Relaxed surfaces of SmBS3 (Pna21)

Miller indices refer to the conventional cell with roughly a = 7.4 Å, b = 6.0 Å, c = 8.8 Å. A slab's termination, or an adsorbate's site, needn't be the most stable one. Unless it was free, the lattice is the bulk crystal's, which may come from another functional.

A (100) slab (8 B, 24 S and 8 Sm atoms), relaxed in r2SCAN:
40
Lattice="6.0803 0 0 0 8.8529 0 0 0 30.3045" pbc="T T F"
S 5.482 4.445 7.657
B 5.567 5.847 8.752
Sm 2.966 4.425 8.902
S 4.186 7.016 8.867
S 3.893 1.746 9.285
S 0.892 6.152 9.927
S 1.021 2.51 10.07
B 2.48 1.444 10.353
Sm 5.581 8.736 10.647
S 2.402 0.01 11.462
S 3.736 4.407 11.542
Sm 0.442 4.335 12.261
B 3.646 5.883 12.586
S 5.074 6.983 12.789
S 5.274 1.696 12.984
S 2.2 6.139 13.647
S 2.018 2.574 13.877
B 0.609 1.436 14.106
Sm 3.398 8.81 14.262
S 5.384 4.443 15.097
S 0.696 0.017 15.207
Sm 2.682 4.384 16.042
B 5.471 5.862 16.198
S 4.063 7 16.428
S 3.88 1.712 16.657
S 0.806 6.123 17.321
S 1.006 2.557 17.515
B 2.434 1.457 17.718
Sm 5.638 8.761 18.044
S 3.679 4.437 18.842
S 2.344 8.833 18.763
Sm 0.5 4.31 19.657
B 3.6 5.871 19.952
S 5.059 6.937 20.235
S 5.188 1.725 20.378
S 2.187 6.172 21.02
S 1.894 2.59 21.438
Sm 3.114 8.851 21.403
B 0.513 1.421 21.553
S 0.598 0.019 22.647

A (100) slab (8 B, 24 S and 8 Sm atoms), relaxed in r2SCAN:
40
Lattice="6.0803 0 0 0 8.8529 0 0 0 29.5908" pbc="T T F"
S 2.299 2.437 7.525
S 2.404 6.178 7.768
B 1.071 1.478 8.109
Sm 3.221 8.414 8.564
S 0.232 0.127 8.674
S 5.446 4.508 9.19
Sm 2.648 4.549 9.905
B 5.519 5.815 10.356
S 3.795 1.651 10.706
S 4.126 7.003 10.682
S 0.971 2.548 11.538
S 0.861 6.182 11.453
B 2.391 1.451 11.841
Sm 5.622 8.839 12.207
S 3.704 4.445 12.9
S 2.321 0.058 12.99
Sm 0.359 4.363 13.746
B 3.621 5.856 14.004
S 5.022 6.997 14.277
S 5.213 1.714 14.504
S 2.173 6.141 15.087
S 1.982 2.57 15.314
B 0.581 1.429 15.587
Sm 3.399 8.789 15.845
S 5.361 4.484 16.601
S 0.663 0.019 16.691
Sm 2.582 4.412 17.384
B 5.431 5.878 17.75
S 3.901 1.756 18.138
S 4.011 6.975 18.052
S 1.086 2.577 18.909
S 0.755 6.078 18.885
B 2.479 1.389 19.235
Sm 5.689 0.123 19.686
S 2.406 0.082 20.401
S 3.272 4.553 20.917
Sm 0.181 3.988 21.027
B 4.111 5.905 21.481
S 5.445 1.752 21.822
S 5.34 6.863 22.066

A (110) slab (12 B, 36 S and 12 Sm atoms), relaxed in r2SCAN:
60
Lattice="8.8529 0 0 0 9.5696 0 0 0 29.9577" pbc="T T F"
S 0.085 7.791 7.297
B 8.2 9.224 7.761
S 7.441 1.11 8.104
S 4.568 3.867 8.534
S 2.538 1.38 8.761
B 3.046 3.122 8.98
Sm 0.304 6.438 9.759
S 1.792 4.147 9.95
S 2.806 7.382 9.926
S 6.264 7.538 10.033
Sm 0.187 1.988 10.308
S 7.209 4.18 10.511
Sm 4.208 0.014 10.642
Sm 4.373 5.311 10.898
B 7.225 8.27 11.382
S 6.955 0.461 11.767
S 1.747 0.514 12.038
S 4.196 2.532 12.174
S 8.597 7.438 12.24
B 7.354 4.124 12.328
B 2.831 1.681 12.947
S 8.756 3.27 13.098
S 4.304 8.164 13.2
S 6.189 5.139 13.28
S 2.602 5.482 13.313
B 2.869 7.226 13.763
Sm 8.7 0.378 14.117
S 2.552 1.739 14.734
Sm 8.802 5.671 14.824
S 6.153 1.655 14.942
S 1.726 7.915 15.015
Sm 4.376 3.898 15.134
S 6.978 7.831 15.224
Sm 4.273 9.192 15.841
B 7.296 2.344 16.195
S 7.029 4.087 16.644
S 1.763 4.431 16.678
S 8.73 1.405 16.757
S 4.329 6.3 16.86
B 7.257 7.889 17.011
B 2.928 5.445 17.63
S 4.17 2.132 17.718
S 8.623 7.038 17.783
S 6.174 9.056 17.92
S 2.528 9.109 18.191
B 2.798 1.299 18.576
Sm 8.8 4.259 19.06
Sm 8.634 9.556 19.315
S 2.783 5.39 19.447
Sm 4.614 7.582 19.65
S 1.837 2.032 19.925
S 7.232 2.188 20.031
S 6.219 5.422 20.008
Sm 4.731 3.131 20.199
B 7.472 6.447 20.977
S 6.965 8.189 21.197
S 0.142 5.703 21.424
S 3.015 8.459 21.853
B 3.774 0.346 22.196
S 4.511 1.779 22.661
